Relaxed structures: amorphous As37Ag5S58

A learned potential made each cell by melting and quenching, and DFT then relaxed it at 0 K.

A cell of the glass, with its volume free (5 Ag, 37 As and 58 S atoms), relaxed in r2SCAN+rVV10:
100
Lattice="13.5152 0 0 0 13.5152 0 0 0 13.5152" pbc="T T T"
S 8.803 10.606 0.17
S 0.917 12.999 0.185
As 9.195 12.915 0.282
S 6.261 7.583 0.442
As 12.128 9.448 0.444
As 11.315 4.567 0.699
S 3.577 5.535 0.71
As 3.044 13.336 0.916
S 10.708 2.368 0.966
S 0.008 4.282 1.222
As 4.052 7.781 1.274
S 2.922 2.012 1.491
S 6.31 4.19 1.698
S 10.893 8.254 1.834
S 0.996 7.568 1.873
S 5.419 10.311 1.869
As 7.252 6.285 2.025
S 6.614 0.973 2.425
S 9.934 13.003 2.42
S 2.19 10.442 2.649
As 7.675 2.925 2.988
As 0.882 5.576 2.988
S 0.025 0.974 3.198
As 4.101 11.395 3.376
As 7.9 12.855 3.387
As 1.869 2.276 3.518
S 12.449 11.128 3.486
As 6.49 9.244 3.674
S 5.897 7.013 3.753
As 11.668 8.999 3.924
As 11.428 3.997 4.149
S 12.644 5.872 4.427
As 0.975 11.127 4.426
S 2.078 7.55 4.75
S 9.428 5.022 4.795
S 9.748 9.524 4.818
S 3.16 1.033 4.869
S 6.583 3.435 4.935
S 4.798 9.917 5.009
As 12.356 0.706 5.141
S 8.569 0.432 5.249
Ag 8.994 7.351 5.513
As 0.653 8.931 5.707
S 11.921 2.862 6.016
As 5.976 12.814 6.106
As 8.48 3.404 6.161
S 1.93 4.056 6.231
As 3.656 2.685 6.45
S 0.301 0.248 6.672
Ag 2.968 6.406 6.696
As 9.418 12.23 6.656
S 7.388 11.127 6.76
S 4.11 12.115 7.258
S 2.131 9.401 7.383
S 11.176 6.629 7.642
S 6.284 0.952 7.652
As 7.682 6.668 7.748
Ag 0.423 3.195 7.972
S 7.708 4.447 8.026
S 12.533 10.806 8.05
Ag 11.825 13.427 8.144
As 13.241 7.449 8.182
S 2.881 1.697 8.337
S 5.105 9.01 8.531
As 1.222 11.159 8.538
S 9.446 13.382 8.496
S 4.265 5.771 8.682
S 9.46 9.461 8.666
As 4.502 0.198 8.845
As 9.655 7.239 9.213
S 0.375 5.608 9.423
As 6.205 10.778 9.44
As 5.893 7.179 9.554
S 12.725 1.866 9.656
As 12.495 9.315 9.862
S 8.159 9.831 10.221
As 2.486 5.98 10.344
S 5.677 2.997 10.479
S 0.995 10.044 10.529
S 0.538 0.666 10.588
S 9.057 2.34 10.752
S 2.22 3.824 10.882
As 9.741 4.555 10.913
S 7.173 13.385 11.118
S 5.462 10.46 11.621
As 7.163 2.025 11.939
S 11.803 4.467 12.004
As 4.079 3.299 12.082
Ag 9.299 7.593 12.314
S 3.967 0.053 12.363
S 8.399 5.371 12.421
S 12.797 7.883 12.432
As 11.498 1.587 12.514
S 4.696 5.433 12.482
S 10.272 9.838 12.503
As 0.563 1.478 12.739
As 5.901 12.382 12.714
S 11.191 12.851 12.821
S 2.931 8.583 12.959
As 1.281 6.937 13.236

A cell of the glass, with its volume free (5 Ag, 37 As and 58 S atoms), relaxed in r2SCAN+rVV10:
100
Lattice="13.4721 0 0 0 13.4721 0 0 0 13.4721" pbc="T T T"
As 1.93 4.992 0.021
S 9.754 2.459 0.321
S 5.093 5.466 0.255
As 0.579 2.094 0.41
S 12.158 10.947 0.489
S 10.596 12.262 0.46
S 8.766 4.223 0.7
S 2.347 3.177 1.353
S 4.702 0.898 1.505
S 11.356 2.4 1.64
S 1.236 6.619 1.554
S 4.982 9.018 1.681
S 1.778 12.84 1.666
As 12.547 5.977 1.821
As 8.944 11.094 1.801
As 3.986 12.157 1.758
As 10.514 8.624 2.21
As 4.615 5.247 2.409
As 7.898 3.344 2.691
S 2.151 9.711 2.772
S 8.62 7.59 2.932
S 7.613 12.464 2.999
S 11.032 1.093 3.137
S 12.188 7.612 3.398
As 5.109 7.704 3.381
S 6.616 4.965 3.52
S 10.375 10.55 3.49
S 0.583 10.522 3.84
As 1.153 12.712 3.843
S 9.662 4.231 3.857
S 0.114 4.015 4.328
Ag 1.214 6.393 4.292
As 1.784 2.496 4.436
As 2.86 8.321 4.402
S 3.296 12.609 4.618
As 10.469 2.481 4.959
As 8.832 8.353 5.047
S 8.546 1.309 5.091
As 8.198 11.717 5.132
S 3.48 3.795 5.236
S 7.025 9.762 5.247
As 4.87 2.015 5.348
S 7.945 6.478 5.966
As 3.721 9.781 6.315
S 12.165 8.872 6.353
S 6.524 12.77 6.377
S 1.366 1.516 6.499
As 3.288 0.398 6.554
S 11.237 5.45 6.58
As 13.097 4.183 6.679
S 12.129 12.353 6.847
S 0.857 6.078 7.019
As 7.739 1.072 7.179
S 6.052 2.657 7.221
S 1.811 10.714 7.164
As 4.971 6.498 7.36
As 12.384 7.071 7.74
S 3.444 8.097 7.814
S 8.604 6.888 7.851
S 9.702 10.309 8.122
As 11.973 10.381 8.065
S 11.009 1.801 8.385
S 3.857 4.897 8.492
As 12.552 0.148 8.698
S 4.622 11.298 8.878
As 6.718 7.35 9.086
As 2.439 11.694 9.138
As 8.508 4.062 9.347
As 9.409 12.033 9.598
Ag 5.674 2.217 9.675
S 0.139 3.783 9.666
As 1.766 2.228 10.06
S 10.529 4.771 10.279
S 11.584 12.395 10.348
As 11.644 2.824 10.391
S 7.099 5.535 10.424
As 5.934 12.358 10.413
As 3.766 5.612 10.637
S 1.446 10.247 10.657
S 7.951 2.461 10.771
S 1.804 6.765 10.839
S 11.464 8.682 10.847
As 9.069 8.518 11.01
S 4.509 0.517 11.102
S 4.686 8.681 11.146
S 8.737 10.789 11.341
S 3.211 3.512 11.373
S 1.029 0.988 11.837
As 2.665 8.64 11.963
Ag 0.331 11.899 12.223
As 5.848 10.927 12.475
Ag 6.63 3.77 12.666
As 12.553 8.738 12.74
S 13.317 4.052 13.028
S 8.493 8.03 13.006
S 7.169 12.96 13.016
As 5.759 1.196 13.064
S 3.754 11.55 13.07
Ag 6.006 7.791 13.193
S 11.523 6.849 13.466

A cell of the glass, with its volume free (5 Ag, 37 As and 58 S atoms), relaxed in r2SCAN+rVV10:
100
Lattice="13.5763 0 0 0 13.5763 0 0 0 13.5763" pbc="T T T"
As 4.732 9.874 0.036
S 10.162 2.489 0.127
S 11.289 5.999 0.299
As 6.362 4.177 0.526
As 2.093 6.891 0.528
S 2.924 4.812 0.631
S 5.167 7.812 0.844
S 2.598 9.975 0.841
S 8.028 5.671 0.881
S 7.628 13.56 0.852
As 11.939 12.79 0.987
S 4.557 1.699 1.159
As 11.637 3.912 1.222
S 0.342 11.905 1.589
As 2.873 0.228 1.667
S 1.291 1.86 1.74
As 7.63 11.44 1.659
S 5.37 11.167 1.865
S 7.377 3.028 2.187
As 0.296 6.945 2.356
As 6.281 1.084 2.462
As 2.441 3.713 2.549
S 12.011 0.643 2.852
As 4.9 8.339 3.103
S 0.592 4.904 3.247
S 10.843 10.14 3.188
S 10.089 0.136 3.346
S 7.174 8.573 3.366
S 1.574 8.495 3.52
S 9.969 6.782 3.688
S 4.598 6.144 3.814
S 7.741 11.833 3.932
As 7.727 6.497 4.041
As 9.921 11.716 4.545
S 4.704 12.641 4.79
As 10.51 8.592 4.879
S 1.797 0.412 5.015
As 2.595 11.859 5.035
S 4.861 2.631 5.051
Ag 8.806 1.314 5.198
S 12.436 7.401 5.286
S 8.21 3.744 5.383
As 0.757 8.697 5.626
S 13.316 10.804 5.742
As 13.258 0.347 5.862
S 13.401 2.607 5.862
S 4.584 8.785 5.999
As 4.456 6.516 6.1
S 7.591 6.935 6.31
As 4.754 0.713 6.36
As 6.324 3.796 6.362
As 6.868 9.077 6.383
S 2.173 6.092 6.536
S 6.91 0.523 6.81
As 11.547 3.442 6.882
S 2.842 11.453 7.251
S 10.436 1.476 7.43
Ag 11.448 6.733 7.626
As 0.658 11.227 7.841
S 0.051 13.406 8.054
S 9.497 5.522 8.449
S 8.999 12.15 8.406
Ag 6.632 2.318 8.543
S 0.027 7.853 8.489
S 6.991 8.984 8.643
S 3.321 3.197 8.735
S 11.361 9.938 8.661
As 1.809 6.378 8.803
S 12.509 3.742 8.908
As 6.911 11.255 8.946
S 3.625 7.748 9.052
As 9.224 2.244 9.226
As 10.843 11.935 9.71
As 10.551 4.311 9.939
As 3.131 1.218 9.969
S 5.299 0.689 10.123
As 12.77 9.104 10.259
As 6.097 4.093 10.605
As 3.526 4.284 10.719
S 2.67 10.41 10.663
Ag 4.512 11.957 10.777
S 9.594 0.784 10.94
S 3.506 8.545 10.923
As 9.379 9.164 10.956
S 11.228 7.696 11.087
S 6.959 11.092 11.141
S 6.312 6.241 11.363
S 10.403 11.015 11.773
As 11.39 1.893 11.943
S 2.813 2.501 11.859
Ag 6.992 13.515 11.998
As 12.634 5.427 12.149
S 0.827 6.839 12.211
S 7.154 3.02 12.261
As 8.431 6.234 12.289
S 12.745 0.219 12.697
S 8.473 8.408 12.901
S 2.829 13.133 13.014
As 1.378 11.376 13.114
S 13.395 3.667 13.405

A cell of the glass, with its volume free (5 Ag, 37 As and 58 S atoms), relaxed in r2SCAN+rVV10:
100
Lattice="13.5392 0 0 0 13.5392 0 0 0 13.5392" pbc="T T T"
S 7.685 0.463 0.141
As 1.821 2.164 0.202
S 10.911 5.084 0.329
S 9.022 8.44 0.297
As 4.976 4.904 0.396
As 7.537 2.607 0.549
S 0.51 5.715 0.713
S 3.02 9.061 0.672
S 7.019 5.856 0.806
S 13.093 2.306 0.976
S 1.938 0.215 1.322
S 6.722 10.708 1.436
As 12.519 4.518 1.806
S 3.182 10.624 1.973
As 2.904 7.339 2.123
S 10.763 11.033 2.111
As 4.86 1.185 2.228
As 10.918 13.448 2.165
S 13.434 9.166 2.298
S 6.539 2.627 2.649
As 7.168 5.865 3.106
As 5.119 10.154 3.075
As 10.463 7.421 3.207
S 4.793 7.896 3.247
S 8.979 0.346 3.285
As 1.473 1.265 3.35
S 9.122 4.537 3.321
Ag 8.481 11.127 3.327
S 8.194 7.877 3.356
S 3.478 2.426 3.502
As 12.263 10.493 3.716
S 5.348 12.991 3.674
S 12.31 0.203 3.79
As 1.334 8.349 3.835
S 0.582 6.185 4.095
S 1.822 12.9 4.546
S 10.211 5.66 4.625
S 11.128 8.812 4.841
As 9.923 0.779 5.318
As 3.905 12.928 5.491
S 7.494 10.646 5.576
S 12.528 3.815 5.786
S 3.557 10.702 5.842
S 10.491 12.205 5.949
S 2.867 4.641 5.97
As 13.132 6.01 6.138
S 7.876 0.549 6.413
S 5.897 3.68 6.527
Ag 8.942 8.911 6.532
S 0.507 2.622 6.6
Ag 5.384 9.259 6.698
S 6.722 7.166 6.755
As 3.839 2.747 6.887
As 13.113 0.591 7.038
As 8.516 12.026 7.051
S 2.702 7.525 7.206
S 9.169 3.732 7.28
Ag 1.699 11.429 7.382
As 1.639 5.534 7.591
As 5.474 5.62 7.767
S 0.085 9.472 8
S 1.328 0.15 8.325
S 10.451 8.232 8.31
S 11.225 1.101 8.377
As 7.593 2.987 8.695
S 5.458 12.676 8.677
As 10.915 3.3 8.823
As 2.135 8.949 8.866
As 6.086 10.592 8.899
As 9.002 6.724 9.015
S 3.832 3.032 9.162
S 11.359 11.719 9.34
S 6.713 4.921 9.584
As 12.501 9.893 10.012
As 1.66 2.82 10.069
S 7.474 8.028 10.22
As 8.825 9.822 10.191
S 9.262 2.964 10.393
S 4.733 9.757 10.424
As 12.797 13.109 10.495
As 4.181 13.433 10.468
As 3.351 5.983 10.569
S 1.616 7.555 10.628
S 9.962 6.184 11.149
S 12.466 3.094 11.175
S 0.369 11.192 11.23
S 2.159 4.416 11.648
As 3.551 11.345 11.608
Ag 9.044 0.896 11.707
S 1.743 1.121 11.735
As 10.175 8.262 11.945
S 7.941 10.961 11.915
S 5.175 12.706 12.339
S 11.429 13.377 12.347
S 4.631 6.595 12.352
As 12.523 5.91 12.455
As 11.418 2.108 12.786
S 5.653 3.077 12.776
S 12.166 8.182 12.909
As 6.985 9.303 13.207

A cell of the glass, with its volume free (5 Ag, 37 As and 58 S atoms), relaxed in r2SCAN+rVV10:
100
Lattice="13.6919 0 0 0 13.6919 0 0 0 13.6919" pbc="T T T"
S 4.291 3.494 0.357
As 0.292 4.067 0.43
As 8.862 1.984 0.563
S 12.643 5.935 0.723
S 1.623 13.142 0.842
S 5.317 9.848 0.896
S 12.253 11.619 0.985
As 10.329 12.779 1.245
S 8.991 4.131 1.35
S 2.78 6.112 1.316
S 6.182 6.539 1.418
As 3.642 13.127 1.65
S 7.552 1.087 2.082
As 2.492 8.208 2.163
S 9.009 11.327 2.373
As 10.941 4.083 2.52
As 6.031 8.474 2.594
S 3.987 1.494 2.704
S 10.944 0.55 2.9
As 13.423 11.575 2.912
As 10.502 9.693 2.962
S 10.526 6.207 3.195
As 13.161 0.375 3.338
S 0.808 7.464 3.481
S 3.359 11.85 3.549
S 1.199 3.641 3.677
S 4.114 8.18 3.752
Ag 7.678 2.513 4.107
As 2.431 1.816 4.307
As 5.365 12.533 4.334
S 11.839 10.817 4.404
S 8.917 8.994 4.452
S 10.268 3.309 4.609
S 7.397 5.333 4.827
As 2.452 4.959 5.063
As 9.707 5.418 5.145
As 0.805 8.965 5.221
S 6.042 10.665 5.423
S 3.797 3.163 5.514
S 12.749 0.492 5.609
S 8.701 12.478 5.818
S 12.775 7.783 6.095
S 9.47 0.565 6.228
S 4.697 13.622 6.199
As 9.569 8.324 6.543
S 4.388 10.205 6.515
As 0.849 13.162 6.506
S 7.75 1.732 6.65
S 2.209 8.046 6.758
S 1.177 4.744 6.958
As 7.271 5.892 7.056
S 7.372 8.215 7.076
S 5.002 5.768 7.282
S 13.653 11.274 7.378
As 0.506 6.812 7.613
As 3.795 12.097 7.616
S 8.603 3.161 7.759
S 11.362 5.47 7.843
As 10.34 10.335 7.804
As 8.233 11.52 7.922
S 2.868 1.389 8.533
As 0.689 0.884 8.636
Ag 9.79 6.931 9.106
As 11.002 0.186 9.191
S 5.06 5.254 9.255
As 12.618 11.785 9.317
S 5.343 12.49 9.252
S 5.374 3.225 9.387
As 12.702 4.74 9.374
S 8.928 13.016 9.447
S 9.969 9.282 9.758
Ag 8.024 2.9 10.159
S 0.738 12.886 10.163
S 11.279 3.262 10.323
As 1.964 9.489 10.337
As 5.433 10.488 10.304
As 3.392 2.617 10.38
S 2.381 7.229 10.513
S 8.653 5.377 10.623
Ag 12.209 9.428 10.625
As 12.513 6.804 10.912
S 11.199 0.283 11.461
S 4.356 0.906 11.55
As 12.752 1.983 11.482
S 6.748 7.995 11.709
S 3.574 10.456 11.681
S 6.736 11.387 11.919
S 1.08 4.501 12.038
S 0.471 9.769 11.967
As 0.913 6.835 12.237
Ag 2.588 12.757 12.255
S 7.302 2.496 12.546
S 4.761 4.846 12.546
As 7.975 6.207 12.559
As 11.151 5.654 12.674
S 9.858 7.43 13.189
As 7.192 9.592 13.258
As 5.432 1.612 13.492
S 12.363 2.471 13.65
As 4.47 6.829 13.617

A cell of the glass, with its volume free (5 Ag, 37 As and 58 S atoms), relaxed in r2SCAN+rVV10:
100
Lattice="13.6693 0 0 0 13.6693 0 0 0 13.6693" pbc="T T T"
S 9.599 8.052 0.276
S 1.699 6.435 0.398
As 7.448 8.799 0.601
S 2.087 0.254 0.906
As 13.172 6.147 0.925
S 12.807 8.367 0.897
S 11.329 11.693 0.949
S 3.586 10.866 0.965
As 10.05 1.747 1.185
As 4.503 5.601 1.241
S 6.782 5.816 1.505
Ag 4.078 1.695 1.57
S 8.069 2.76 1.766
As 10.897 8.693 2.069
As 10.997 3.86 2.173
As 1.984 7.769 2.243
S 13.158 3.223 2.539
S 4.205 7.445 2.508
As 2.796 12.025 2.734
S 10.43 12.274 2.719
S 3.989 4.062 2.826
As 7.197 13.51 2.868
S 0.631 11.366 2.951
As 8.955 10.528 3.189
S 10.958 6.929 3.461
S 5.296 0.681 3.561
S 0.747 6.604 3.818
S 7.368 8.117 3.93
S 6.986 11.505 3.857
As 8.148 2.848 4.01
As 8.804 6.273 4.019
As 13.597 4.536 4.339
S 3.759 10.285 4.33
S 10.233 3.722 4.352
S 8.685 0.714 4.532
As 5.398 4.933 4.478
S 1.712 3.364 5.062
As 0.55 11.184 5.179
S 9.832 10.103 5.258
Ag 4.519 12.646 5.344
S 2.158 9.56 5.373
S 12.611 1.435 5.644
S 1.865 12.986 5.767
S 5.388 3.197 5.938
S 4.114 6.193 5.85
As 8.105 8.736 5.977
S 9.093 6.674 6.244
As 0.704 2.216 6.751
Ag 7.997 0.498 6.969
As 11.779 13.523 7.143
S 6.101 12.493 7.276
As 4.307 4.565 7.431
S 13.103 4.03 7.62
As 2.574 11.977 7.709
S 12.93 8.571 7.866
S 10.283 1.061 8.203
As 8.081 3.991 8.209
As 10.734 8.846 8.197
S 0.807 5.399 8.268
S 3.211 0.264 8.604
As 6.206 5.579 8.694
As 8.66 11.449 8.737
S 0.514 11.748 8.683
As 5.496 9.795 8.758
S 13.32 13.579 8.843
S 7.082 2.113 8.89
As 5.31 13.245 9.213
Ag 11.38 3.12 9.262
S 10.794 10.873 9.255
S 7.659 9.453 9.45
S 2.261 8.965 9.85
S 2.059 2.857 9.912
S 10.782 7.497 10.024
As 13.061 7.735 10.02
As 4.261 7.915 10.007
S 9.178 4.259 10.235
S 4.786 11.276 10.262
As 1.485 4.966 10.415
S 5.409 4.852 10.659
S 8.286 12.57 10.689
As 8.673 2.054 10.937
As 5.208 2.588 10.943
As 13.031 4.026 11.315
S 13.046 9.61 11.32
As 2.088 1.808 11.946
As 1.54 9.656 11.976
As 6.968 7.611 12.102
As 9.134 10.975 12.055
S 1.368 11.884 12.052
S 4.771 8.155 12.237
S 6.931 2.152 12.364
S 12.259 5.878 12.425
S 10.31 2.737 12.862
S 3.868 2.952 12.869
S 0.37 2.883 12.987
S 10.462 12.601 13.012
Ag 9.765 5.267 13.184
S 7.178 5.531 13.182
As 3.234 12.609 13.18
S 7.465 10.956 13.591
